Relaxed crystal structures

Mg3Fe4V6O24 (P-1), relaxed in r2SCANh:
{"group": "P-1", "cell": {"a": 6.63, "b": 8.027, "c": 9.7, "alpha": 105.16, "beta": 106.02, "gamma": 102.03}, "sites": [["Mg", "1a", 0, 0, 0], ["Mg", "2i", 0.2783, 0.7959, 0.2905], ["Fe", "2i", 0.0484, 0.713, 0.5169], ["Fe", "2i", 0.3805, 0.4545, 0.1105], ["V", "2i", 0.1002, 0.5919, 0.8323], ["V", "2i", 0.2247, 0.1563, 0.7734], ["V", "2i", 0.3958, 0.2271, 0.3704], ["O", "2i", 0.0129, 0.2152, 0.6662], ["O", "2i", 0.0696, 0.5524, 0.6422], ["O", "2i", 0.1207, 0.8017, 0.9143], ["O", "2i", 0.1313, 0.5346, 0.1527], ["O", "2i", 0.1853, 0.9392, 0.6912], ["O", "2i", 0.2185, 0.1999, 0.9576], ["O", "2i", 0.2328, 0.2803, 0.4684], ["O", "2i", 0.2594, 0.0184, 0.236], ["O", "2i", 0.332, 0.5364, 0.9225], ["O", "2i", 0.3586, 0.7682, 0.5001], ["O", "2i", 0.4416, 0.3739, 0.2774], ["O", "2i", 0.4725, 0.2687, 0.7717]]}

TiV2O7 (Pa-3), relaxed in PBEsol:
{"group": "Pa-3", "cell": {"a": 8.581}, "sites": [["Ti", "4a", 0, 0, 0], ["V", "8c", 0.3818, 0.3818, 0.3818], ["O", "4b", 0.5, 0.5, 0.5], ["O", "24d", 0.0641, 0.6942, 0.4048]]}
